Relaxed structures from a DFT study of an O vacancy in amorphous InGaZnO4 of low density (5.53 g/cm³)

They can include metastable forms and reference structures, such as a clean host or a free molecule. Learned potentials proposed many of the starting structures, and made any amorphous part.

A periodic cell (Ga24In24O95Zn24, charge +2), relaxed in HSE06:
167
Lattice="13.157 0 0 0 13.157 0 0 0 13.157" pbc="T T T"
O 0.344 1.931 0.007
O 0.279 9.57 0.015
O 10.565 9.824 0.197
O 7.845 12.291 0.313
In 4.835 8.393 0.355
Zn 3.609 12.902 0.386
Zn 0.448 13.079 0.378
O 8.717 5.016 0.487
In 7.943 3.128 0.63
O 2.584 4.769 0.623
O 3.39 1.651 0.672
O 6.466 1.745 0.663
Zn 4.979 2.896 0.676
Ga 9.421 0.012 0.8
In 2.19 10.165 0.793
O 10.804 6.867 0.855
Zn 9.479 8.346 0.88
Ga 12.088 10.202 1.152
In 6.284 11.303 1.216
In 6.928 6.228 1.297
O 3.179 8.519 1.547
O 12.504 11.95 1.542
In 10.586 4.777 1.65
O 0.693 6.338 1.59
O 4.22 11.563 1.647
Ga 0.123 2.432 1.83
O 5.937 4.389 1.777
O 11.61 2.956 2.127
O 5.835 7.875 2.183
O 1.064 0.896 2.321
Zn 12.273 7.187 2.279
Ga 1.956 5.262 2.353
O 9.698 0.284 2.526
Zn 2.757 1.921 2.498
O 8.938 3.478 2.635
O 1.456 3.469 2.73
O 9.096 8.842 2.723
O 11.977 9.091 2.667
O 1.495 10.66 2.72
Zn 10.214 2.05 3.082
O 7.916 6.339 3.123
O 6.768 10.651 3.133
O 3.546 5.735 3.217
O 4.429 2.615 3.252
Ga 4.862 4.434 3.288
O 11.493 5.643 3.344
In 0.409 12.358 3.337
In 4.001 7.983 3.366
Zn 3.791 11.86 3.505
In 7.328 8.353 3.662
Ga 10.497 9.344 3.752
In 7.937 4.586 4.069
Zn 10.151 12.717 4.236
O 2.055 8.027 4.279
Ga 1.914 9.896 4.337
O 3.755 10.083 4.372
Ga 6.782 11.901 4.415
O 5.207 12.947 4.372
O 2.234 12.553 4.521
O 10.098 10.884 4.627
O 1.077 5.238 4.739
O 12.201 13.046 4.75
Ga 4.808 1.582 4.769
Zn 1.575 3.281 4.841
O 5.88 4.792 4.805
Ga 12.343 4.873 4.773
O 5.518 8.103 4.906
O 10.267 1.551 4.995
O 12.8 3.069 5.167
O 8.071 12.899 5.184
O 3.015 2.024 5.391
O 11.085 8.585 5.417
Ga 1.894 6.696 5.538
O 0.586 10.41 5.489
O 8.288 7.897 5.575
Ga 12.027 1.521 5.839
O 6.196 2.03 5.832
Zn 5.324 6.437 5.816
Zn 4.929 9.789 5.841
In 8.431 1.69 5.929
O 8.325 3.784 5.905
Zn 12.903 8.769 5.856
Ga 2.281 0.434 6.008
O 6.811 10.646 6.027
O 11.559 5.682 6.229
Zn 12.973 11.996 6.301
O 3.464 6.313 6.369
Zn 10.444 10.415 6.429
In 10.037 7.099 6.466
O 0.72 7.463 6.721
O 0.596 0.609 6.765
Ga 7.732 9.183 6.761
In 6.433 3.797 6.876
Zn 7.319 12.311 7.035
O 11.492 11.626 7.48
O 3.065 0.034 7.64
O 11.281 1.66 7.587
O 5.859 5.657 7.613
O 4.404 10.309 7.626
O 9.291 9.491 7.653
O 8.452 0.629 7.761
O 6.5 8.293 7.823
In 12.873 6.095 7.904
O 8.822 6.093 8.033
Zn 10.294 0.029 8.185
Ga 4.315 12.029 8.328
O 5.989 12.815 8.306
In 3.511 6.015 8.4
Ga 7.132 6.662 8.507
O 11.14 7.351 8.467
O 6.734 2.897 8.69
O 1.493 5.656 8.747
O 0.637 2.678 8.799
Ga 5.13 9.106 8.814
In 1.453 0.797 8.912
Ga 11.967 2.811 8.859
O 11.594 4.634 8.862
Ga 6.992 1.081 9.125
Ga 10.258 5.831 9.184
Zn 10.279 8.956 9.304
Zn 12.207 11.489 9.342
O 3.834 4.269 9.402
O 3.904 7.844 9.393
Zn 1.827 3.971 9.643
O 0.695 12.265 9.733
O 10.575 12.435 9.956
O 3.703 11.758 10.059
O 5.992 9.835 10.198
O 7.092 6.917 10.296
In 5.505 3.48 10.378
O 11.768 9.857 10.44
O 8.124 0.621 10.54
O 1.417 9.311 10.532
O 5.647 1.402 10.56
O 11.393 2.349 10.563
O 2.521 1.438 10.661
O 9.074 9.529 10.693
Zn 4.077 0.372 10.836
Zn 1.911 11.278 10.826
Ga 2.856 8.242 10.89
O 9.954 6.052 10.971
In 10.066 0.94 11.193
In 7.333 8.793 11.385
O 1.045 4.073 11.471
Ga 13.03 8.954 11.46
Zn 4.921 10.806 11.463
In 10.241 10.926 11.603
O 7.097 3.913 11.679
In 8.021 5.702 11.716
O 12.717 7.138 11.661
O 2.661 6.636 11.776
Zn 12.452 3.161 11.924
O 4.252 3.714 12.128
O 3.576 9.446 12.131
In 6.874 0.572 12.183
In 2.303 2.65 12.34
Ga 11.202 6.303 12.305
O 5.13 12.527 12.355
Ga 3.87 5.458 12.614
In 0.897 5.801 12.706
O 10.622 12.647 12.652
O 1.956 11.988 12.816
O 5.346 6.468 12.918
O 6.229 9.81 12.935
O 9.209 1.665 13.034
O 11.913 4.719 12.961
O 7.975 7.513 12.975

A periodic cell (Ga24In24O95Zn24, charge +2), relaxed in r2SCAN:
167
Lattice="13.157 0 0 0 13.157 0 0 0 13.157" pbc="T T T"
O 0.238 9.579 0.006
O 8.054 12.208 0.014
O 0.3 1.843 0.095
O 10.382 9.782 0.072
Zn 0.238 13.002 0.16
In 4.812 8.518 0.309
Zn 3.563 12.863 0.26
O 8.773 4.922 0.367
O 2.496 4.793 0.6
Ga 9.52 0.02 0.705
O 3.314 1.559 0.719
O 6.441 1.65 0.691
Zn 4.916 2.782 0.685
In 7.854 3.136 0.783
In 2.164 10.27 0.814
O 10.758 6.936 0.861
In 6.304 11.476 0.928
Zn 9.331 8.305 0.966
Ga 11.932 10.149 1.009
In 6.804 6.263 1.15
O 3.096 8.538 1.441
O 4.139 11.438 1.43
O 12.392 11.893 1.406
O 5.892 4.35 1.614
In 10.513 4.814 1.637
O 0.639 6.393 1.599
Ga 0.049 2.369 1.947
O 11.53 2.961 2.067
O 5.829 7.974 2.111
Zn 12.226 7.245 2.287
O 9.791 0.296 2.442
Ga 1.877 5.276 2.372
Zn 2.649 1.751 2.561
O 11.842 9.178 2.604
O 0.896 0.878 2.704
O 1.428 3.455 2.692
O 8.887 3.594 2.713
O 8.898 8.984 2.731
O 1.598 10.896 2.741
O 7.96 6.338 2.793
Zn 10.085 2.114 3.045
O 6.42 11.618 2.963
O 3.558 5.725 3.113
O 4.296 2.678 3.176
Ga 4.901 4.441 3.181
In 3.992 7.912 3.239
O 11.379 5.728 3.325
In 0.077 12.183 3.282
Zn 4.424 11.765 3.365
Ga 10.373 9.384 3.734
In 7.357 8.065 3.914
O 2.104 8.138 4.179
In 8.135 4.923 4.254
Ga 2.042 9.981 4.29
Ga 7.729 11.32 4.252
O 3.867 10.227 4.388
Zn 9.973 12.937 4.36
O 3.584 0.159 4.494
O 1.016 5.434 4.54
O 9.688 10.957 4.514
O 5.911 4.706 4.728
Ga 12.296 4.972 4.705
Ga 4.467 1.827 4.791
Zn 1.564 3.508 4.792
O 5.366 7.871 4.829
O 11.996 12.914 4.775
O 10.402 1.722 4.936
O 12.822 3.177 5.047
O 8.03 12.954 4.985
O 7.126 9.842 5.102
O 10.941 8.674 5.348
O 0.627 10.628 5.251
O 8.276 6.749 5.378
Ga 1.783 6.886 5.472
O 2.861 2.424 5.643
Ga 12.207 1.545 5.658
Zn 5.279 9.713 5.656
Zn 5.175 6.27 5.755
O 5.86 1.88 5.894
Ga 2.411 0.63 5.959
O 8.305 3.836 6.014
Zn 12.681 9.195 6.129
O 11.548 5.66 6.227
O 3.298 6.251 6.294
Zn 12.886 11.996 6.345
Zn 6.939 0.227 6.423
O 0.627 0.59 6.451
In 9.969 7.098 6.483
Zn 9.913 10.418 6.487
O 0.584 7.675 6.607
In 9.481 2.347 6.656
In 6.365 3.71 6.761
O 11.794 10.747 7.317
O 11.375 1.886 7.418
O 4.633 10.355 7.429
O 5.803 5.663 7.557
O 8.369 11.229 7.581
O 3.014 13.155 7.587
O 8.319 1.049 7.716
O 9.463 8.839 7.682
In 12.941 6.119 7.795
O 6.722 8.362 7.89
O 8.893 5.91 8.128
O 5.938 13.042 8.085
Ga 4.394 12.047 8.181
In 3.542 5.997 8.324
Ga 7.205 6.605 8.385
Ga 7.976 9.695 8.48
O 11.358 7.214 8.588
O 0.778 2.613 8.742
O 6.61 3.062 8.694
O 1.512 5.695 8.724
Ga 5.159 9.078 8.653
Zn 9.011 12.611 8.669
Ga 12.12 2.799 8.847
O 11.709 4.575 8.871
In 1.556 0.743 8.987
Ga 6.865 1.252 9.042
Zn 12.152 11.423 9.145
Ga 10.369 5.766 9.211
Zn 10.665 8.87 9.215
O 3.918 7.881 9.286
O 3.766 4.301 9.449
O 0.644 12.204 9.637
Zn 1.797 4.028 9.659
O 10.51 12.311 9.83
O 6.213 9.917 9.925
O 3.772 11.76 9.939
O 7.07 6.822 10.23
O 8.166 0.527 10.301
O 8.912 9.605 10.262
In 5.433 3.56 10.413
O 11.538 2.266 10.538
O 1.417 9.299 10.479
O 11.75 9.863 10.485
O 5.689 1.442 10.569
Zn 1.927 11.242 10.736
Zn 4.16 0.341 10.819
O 2.553 1.332 10.76
Ga 2.873 8.222 10.814
O 9.978 6.057 10.972
In 10.124 0.927 11.079
In 7.33 8.668 11.313
Zn 5.042 10.802 11.275
Ga 13.058 8.946 11.449
O 0.997 4.018 11.463
In 10.127 10.923 11.511
In 8.055 5.581 11.626
O 7.04 3.834 11.707
O 2.617 6.621 11.697
O 12.698 7.15 11.657
O 3.676 9.477 11.932
Zn 12.415 3.154 12
In 7.029 0.681 12.107
O 4.189 3.684 12.175
Ga 11.173 6.346 12.327
O 5.249 12.513 12.303
In 2.247 2.627 12.398
O 10.774 12.686 12.539
Ga 3.807 5.465 12.611
In 0.851 5.805 12.705
O 1.869 11.996 12.688
O 5.258 6.54 12.832
O 6.286 9.833 12.754
O 9.07 1.625 12.88
O 7.996 7.457 12.881
O 11.915 4.755 12.964

A periodic cell (Ga24In24O95Zn24, charge +2), relaxed in HSE06:
167
Lattice="13.157 0 0 0 13.157 0 0 0 13.157" pbc="T T T"
O 0.234 9.598 0.012
O 0.319 1.86 0.077
O 10.375 9.787 0.075
O 7.991 12.237 0.061
Zn 0.288 13.026 0.155
O 8.852 4.882 0.338
In 4.771 8.547 0.308
Zn 3.578 12.883 0.271
Zn 4.935 2.83 0.633
O 2.498 4.798 0.57
Ga 9.478 0.021 0.704
O 3.331 1.595 0.693
O 6.453 1.701 0.669
In 7.878 3.153 0.773
O 10.766 6.922 0.849
In 2.127 10.307 0.869
Zn 9.341 8.289 0.971
Ga 11.922 10.16 1.007
In 6.279 11.465 0.953
In 6.731 6.3 1.149
O 12.417 11.905 1.372
O 3.081 8.596 1.457
O 4.134 11.471 1.458
O 5.872 4.376 1.605
In 10.54 4.804 1.629
O 0.661 6.401 1.575
Ga 0.056 2.397 1.919
O 11.532 2.956 2.044
O 5.788 8.001 2.098
Ga 1.898 5.286 2.333
Zn 12.238 7.244 2.266
O 9.796 0.303 2.428
Zn 2.659 1.821 2.519
O 11.829 9.184 2.595
O 0.916 0.908 2.655
O 1.42 3.485 2.679
O 8.893 3.601 2.71
O 8.909 8.933 2.75
O 7.871 6.316 2.787
O 1.567 10.915 2.792
Zn 10.091 2.118 3.042
O 6.424 11.611 2.977
O 3.559 5.734 3.095
O 4.287 2.698 3.208
Ga 4.905 4.451 3.183
In 3.981 7.924 3.241
In 0.076 12.244 3.235
O 11.405 5.717 3.304
Zn 4.434 11.776 3.399
Ga 10.374 9.373 3.744
In 7.355 8.049 3.917
In 8.124 4.912 4.238
O 2.116 8.139 4.198
Ga 2.042 9.981 4.324
Ga 7.722 11.305 4.272
Zn 9.963 12.918 4.333
O 3.864 10.224 4.392
O 9.676 10.944 4.509
O 3.61 0.158 4.558
O 1.008 5.437 4.583
O 5.915 4.704 4.726
Ga 12.297 4.981 4.708
O 12.008 12.9 4.735
Ga 4.449 1.844 4.814
Zn 1.547 3.522 4.801
O 5.366 7.857 4.814
O 10.404 1.69 4.93
O 12.802 3.176 5.03
O 8.021 12.934 5.002
O 7.119 9.819 5.094
O 8.314 6.731 5.338
O 0.677 10.578 5.349
O 10.939 8.681 5.365
Ga 1.787 6.887 5.489
Ga 12.208 1.54 5.648
O 2.841 2.426 5.652
Zn 5.272 9.694 5.654
Zn 5.181 6.264 5.758
O 5.85 1.915 5.903
Ga 2.407 0.637 5.983
O 8.316 3.813 5.992
O 11.539 5.671 6.222
Zn 12.689 9.182 6.168
O 3.31 6.268 6.304
Zn 12.892 11.979 6.306
Zn 6.922 0.27 6.416
O 0.617 0.584 6.411
In 9.964 7.091 6.477
Zn 9.927 10.399 6.501
In 9.478 2.32 6.633
O 0.585 7.652 6.63
In 6.395 3.722 6.769
O 11.792 10.765 7.326
O 11.366 1.886 7.398
O 4.646 10.351 7.441
O 5.83 5.658 7.556
O 8.39 11.193 7.61
O 2.994 13.154 7.611
O 8.319 1.052 7.72
O 9.48 8.806 7.7
In 12.93 6.101 7.789
O 6.735 8.355 7.919
O 8.897 5.91 8.129
O 5.924 13.056 8.087
Ga 4.39 12.045 8.179
In 3.527 5.995 8.319
Ga 7.213 6.598 8.409
Ga 8.002 9.665 8.501
O 11.377 7.184 8.619
O 6.615 3.058 8.692
O 1.508 5.644 8.666
Ga 5.168 9.075 8.662
Zn 8.997 12.605 8.674
O 0.758 2.563 8.762
Ga 12.104 2.773 8.842
O 11.697 4.545 8.848
In 1.564 0.721 9.027
Ga 6.867 1.253 9.047
Ga 10.371 5.742 9.205
Zn 10.68 8.836 9.231
Zn 12.152 11.427 9.15
O 3.914 7.875 9.265
O 3.782 4.309 9.43
Zn 1.803 4.002 9.625
O 0.64 12.205 9.675
O 10.501 12.302 9.839
O 6.207 9.895 9.948
O 3.778 11.767 9.936
O 7.094 6.825 10.248
O 8.155 0.523 10.309
O 8.903 9.583 10.289
In 5.447 3.575 10.397
O 11.508 2.252 10.534
O 1.417 9.294 10.487
O 11.754 9.851 10.492
O 5.704 1.464 10.579
Zn 1.941 11.228 10.743
Zn 4.185 0.346 10.804
O 2.568 1.325 10.77
Ga 2.876 8.221 10.796
O 9.993 6.032 10.969
In 10.107 0.91 11.083
In 7.313 8.663 11.335
Zn 5.048 10.807 11.28
O 1.014 4.015 11.441
Ga 13.066 8.946 11.463
In 10.14 10.898 11.498
In 8.081 5.594 11.648
O 7.014 3.894 11.711
O 2.6 6.623 11.668
O 12.701 7.158 11.674
O 3.693 9.465 11.898
Zn 12.428 3.153 11.967
In 7.019 0.682 12.117
O 4.183 3.711 12.137
Ga 11.183 6.329 12.322
O 5.241 12.521 12.305
In 2.262 2.64 12.374
O 10.7 12.658 12.533
Ga 3.793 5.481 12.574
In 0.85 5.798 12.686
O 1.892 11.992 12.711
O 5.213 6.578 12.833
O 6.277 9.831 12.779
O 9.057 1.62 12.869
O 7.975 7.44 12.898
O 11.955 4.755 12.95

A periodic cell (Ga24In24O95Zn24, charge +2), relaxed in r2SCAN:
167
Lattice="13.157 0 0 0 13.157 0 0 0 13.157" pbc="T T T"
O 0.341 1.937 0
O 0.332 9.551 0.065
O 10.593 9.828 0.19
O 7.933 12.24 0.2
In 4.896 8.377 0.307
Zn 3.62 12.891 0.36
Zn 0.454 13.053 0.435
O 8.717 5.041 0.463
O 6.483 1.699 0.645
In 7.927 3.137 0.604
O 2.596 4.72 0.578
O 3.363 1.613 0.705
In 2.288 10.171 0.744
Ga 9.462 -0.001 0.762
Zn 4.968 2.812 0.75
O 10.829 6.885 0.844
Zn 9.502 8.365 0.898
In 6.301 11.336 1.147
Ga 12.118 10.19 1.175
In 6.98 6.239 1.305
O 3.196 8.439 1.47
In 10.584 4.804 1.637
O 0.686 6.292 1.559
O 4.192 11.485 1.581
O 12.45 11.95 1.585
Ga 0.099 2.435 1.826
O 6.004 4.358 1.81
O 11.587 2.974 2.106
O 5.872 7.883 2.144
O 0.973 0.866 2.329
Ga 1.97 5.226 2.296
Zn 12.316 7.182 2.29
O 9.688 0.297 2.489
Zn 2.681 1.825 2.543
O 8.929 3.483 2.594
O 1.534 10.706 2.621
O 1.437 3.464 2.744
O 9.161 8.848 2.749
O 12.035 9.063 2.679
Zn 10.2 2.06 3.052
O 6.792 10.678 3.062
O 4.384 2.589 3.179
O 3.543 5.705 3.167
O 7.949 6.386 3.158
Ga 4.842 4.402 3.266
In 3.997 7.939 3.313
O 11.493 5.662 3.355
Zn 3.694 11.799 3.443
In 0.352 12.299 3.419
In 7.33 8.449 3.642
Ga 10.578 9.317 3.805
In 7.883 4.579 4.021
O 1.974 7.908 4.114
Ga 1.78 9.741 4.164
Zn 10.033 12.709 4.215
O 3.63 10.012 4.305
O 5.136 12.94 4.256
Ga 6.687 11.889 4.419
O 2.245 12.691 4.442
O 10.234 10.905 4.608
Ga 4.744 1.55 4.709
O 5.821 4.796 4.801
Ga 12.336 4.843 4.764
Zn 1.571 3.287 4.867
O 1.047 5.215 4.877
O 5.5 8.107 4.856
O 12.145 13.04 4.862
O 10.192 1.572 4.953
O 12.775 3.029 5.126
O 0.506 10.493 5.212
O 8.072 12.823 5.151
O 3.006 2.065 5.412
Ga 1.804 6.774 5.544
O 11.059 8.597 5.508
O 8.303 8.02 5.615
Ga 11.927 1.532 5.793
In 8.294 1.657 5.803
O 6.135 2.031 5.755
Zn 5.281 6.466 5.774
Zn 4.756 9.774 5.805
O 8.28 3.782 5.864
O 6.538 10.645 5.867
Ga 2.297 0.437 6.014
O 11.533 5.601 6.241
O 3.421 6.453 6.345
In 10.014 7.003 6.325
Zn 12.801 9.13 6.307
Zn 12.999 11.975 6.348
Zn 10.359 10.463 6.451
O 0.656 7.601 6.721
Ga 7.611 9.338 6.679
O 0.632 0.53 6.835
In 6.376 3.806 6.827
Zn 7.596 12.076 7.163
O 12.017 10.696 7.443
O 8.772 10.487 7.499
O 3.151 0.064 7.625
O 11.296 1.68 7.582
O 5.819 5.692 7.576
O 4.328 10.286 7.626
O 8.403 0.737 7.694
O 6.512 8.327 7.786
In 12.894 6.127 7.855
O 8.814 6.075 7.963
Ga 4.385 12.027 8.298
O 6.09 12.73 8.255
Zn 10.115 0.335 8.368
In 3.538 6.036 8.365
Ga 7.13 6.689 8.443
O 11.097 7.391 8.411
O 6.672 2.898 8.642
O 0.695 2.707 8.742
O 1.507 5.683 8.726
Ga 12.035 2.854 8.825
Ga 5.143 9.124 8.792
In 1.495 0.793 8.906
O 11.628 4.676 8.87
Ga 6.972 1.07 9.044
Ga 10.24 5.831 9.134
Zn 12.29 11.406 9.248
O 3.839 4.301 9.423
O 3.959 7.838 9.403
Zn 10.529 8.801 9.524
Zn 1.858 3.991 9.626
O 0.704 12.28 9.759
O 10.687 12.446 9.812
O 3.744 11.774 10.047
O 6.05 9.878 10.144
O 7.118 6.94 10.241
O 8.199 0.634 10.436
In 5.514 3.465 10.371
O 5.686 1.366 10.525
O 11.437 2.373 10.517
O 1.462 9.315 10.534
O 11.851 9.881 10.527
O 2.566 1.465 10.647
O 9.159 9.538 10.581
Zn 4.097 0.371 10.842
Zn 1.942 11.296 10.818
O 9.956 6.133 10.923
Ga 2.901 8.237 10.881
In 10.125 0.966 11.177
In 7.395 8.82 11.323
O 1.052 4.069 11.434
Zn 4.974 10.822 11.424
Ga 13.112 8.959 11.52
O 7.152 3.886 11.641
O 12.73 7.143 11.622
In 10.28 10.94 11.594
In 8.012 5.723 11.689
O 2.707 6.625 11.77
Zn 12.47 3.164 11.913
In 6.952 0.577 12.123
O 3.631 9.463 12.099
O 4.306 3.662 12.156
Ga 11.204 6.319 12.283
In 2.309 2.65 12.355
O 5.191 12.521 12.374
Ga 3.915 5.425 12.597
O 10.703 12.675 12.603
In 0.911 5.798 12.663
O 1.958 12.012 12.781
O 11.895 4.719 12.921
O 5.411 6.423 12.887
O 8.024 7.549 12.941
O 6.28 9.815 12.875
O 9.201 1.654 12.989

A periodic cell (Ga24In24O95Zn24, charge +2), relaxed in HSE06:
167
Lattice="13.157 0 0 0 13.157 0 0 0 13.157" pbc="T T T"
O 0.359 1.944 0.007
O 0.334 9.562 0.075
O 10.598 9.832 0.208
O 7.881 12.276 0.223
In 4.897 8.388 0.322
Zn 3.636 12.9 0.367
Zn 0.481 13.061 0.447
In 7.953 3.148 0.547
O 8.714 5.048 0.451
O 6.5 1.743 0.591
O 2.606 4.72 0.561
O 3.376 1.634 0.688
Zn 4.98 2.845 0.717
Ga 9.427 0.012 0.751
O 10.823 6.864 0.841
In 2.281 10.178 0.759
Zn 9.512 8.359 0.918
Ga 12.123 10.196 1.19
In 6.308 11.316 1.175
In 6.967 6.235 1.295
O 0.704 6.295 1.533
O 3.214 8.479 1.488
In 10.588 4.793 1.635
O 4.222 11.513 1.594
O 12.475 11.952 1.591
Ga 0.103 2.443 1.827
O 5.982 4.375 1.797
O 11.587 2.967 2.096
O 5.871 7.877 2.148
O 0.99 0.884 2.332
Ga 1.985 5.229 2.265
Zn 12.321 7.169 2.274
O 9.675 0.292 2.474
Zn 2.692 1.871 2.517
O 8.926 3.494 2.568
O 1.538 10.711 2.633
O 1.43 3.485 2.744
O 12.022 9.052 2.675
O 9.158 8.833 2.774
Zn 10.182 2.056 3.027
O 7.928 6.367 3.145
O 6.803 10.674 3.075
O 4.385 2.602 3.197
O 3.538 5.708 3.161
Ga 4.841 4.41 3.262
O 11.513 5.643 3.338
In 3.998 7.943 3.319
In 0.373 12.321 3.417
Zn 3.705 11.798 3.46
In 7.329 8.416 3.644
Ga 10.579 9.317 3.814
In 7.875 4.563 3.997
O 1.994 7.913 4.138
Ga 1.789 9.747 4.173
Zn 10.01 12.702 4.195
O 3.635 10.008 4.309
O 5.141 12.949 4.268
Ga 6.678 11.883 4.429
O 2.243 12.672 4.461
O 10.274 10.914 4.604
Ga 4.742 1.557 4.718
O 5.83 4.793 4.788
Ga 12.331 4.851 4.771
O 10.167 1.556 4.936
Zn 1.557 3.293 4.886
O 1.032 5.215 4.944
O 5.499 8.092 4.851
O 12.171 13.062 4.853
O 12.753 3.036 5.122
O 0.52 10.477 5.228
O 8.06 12.817 5.154
O 2.997 2.053 5.408
O 11.05 8.603 5.524
Ga 1.804 6.78 5.563
O 8.302 8.017 5.622
Ga 11.894 1.542 5.767
In 8.28 1.642 5.802
O 6.132 2.039 5.76
O 8.274 3.76 5.828
Zn 5.275 6.45 5.779
Zn 4.756 9.759 5.811
O 6.53 10.642 5.872
Ga 2.305 0.429 6.024
O 11.514 5.619 6.234
In 10.01 7.019 6.344
Zn 12.802 9.138 6.331
Zn 13.008 11.975 6.332
O 3.42 6.461 6.366
Zn 10.36 10.46 6.448
O 0.647 7.597 6.735
Ga 7.601 9.335 6.676
In 6.4 3.807 6.82
O 0.658 0.503 6.861
Zn 7.59 12.072 7.172
O 12.012 10.716 7.446
O 8.764 10.481 7.483
O 3.169 0.063 7.63
O 11.3 1.678 7.564
O 5.846 5.681 7.569
O 4.338 10.275 7.637
O 8.4 0.738 7.692
In 12.883 6.115 7.84
O 6.515 8.325 7.793
O 8.822 6.079 7.965
Ga 4.39 12.017 8.298
O 6.092 12.725 8.271
Zn 10.119 0.343 8.359
In 3.514 6.038 8.371
Ga 7.137 6.687 8.442
O 11.097 7.378 8.428
O 6.671 2.9 8.63
O 1.491 5.66 8.697
O 0.686 2.677 8.76
Ga 12.032 2.837 8.825
O 11.622 4.658 8.844
Ga 5.144 9.11 8.8
In 1.499 0.775 8.904
Ga 6.971 1.077 9.041
Ga 10.245 5.813 9.13
Zn 12.283 11.412 9.258
O 3.845 4.313 9.41
O 3.947 7.832 9.403
Zn 1.853 3.978 9.61
Zn 10.538 8.781 9.56
O 0.699 12.284 9.775
O 10.674 12.453 9.813
O 3.741 11.765 10.038
O 7.143 6.953 10.236
O 6.037 9.852 10.163
O 8.184 0.652 10.45
In 5.52 3.476 10.352
O 5.681 1.386 10.509
O 11.423 2.36 10.515
O 11.854 9.876 10.547
O 2.56 1.46 10.643
O 1.463 9.309 10.554
O 9.161 9.531 10.611
Zn 4.099 0.372 10.812
Zn 1.944 11.296 10.818
O 9.97 6.114 10.919
Ga 2.905 8.238 10.889
In 10.112 0.954 11.174
In 7.392 8.822 11.335
O 1.059 4.062 11.434
Zn 4.963 10.817 11.431
Ga 13.118 8.956 11.539
O 7.149 3.928 11.609
O 12.731 7.144 11.647
In 10.29 10.92 11.607
In 8.026 5.744 11.682
O 2.697 6.624 11.763
Zn 12.474 3.149 11.909
In 6.917 0.568 12.107
O 4.304 3.681 12.126
O 3.634 9.45 12.111
In 2.319 2.648 12.337
Ga 11.209 6.302 12.286
O 5.166 12.537 12.338
Ga 3.913 5.434 12.579
In 0.915 5.787 12.649
O 10.649 12.657 12.595
O 1.975 12.005 12.799
O 11.899 4.709 12.919
O 5.391 6.444 12.894
O 8.017 7.55 12.942
O 6.279 9.818 12.891
O 9.235 1.671 12.987
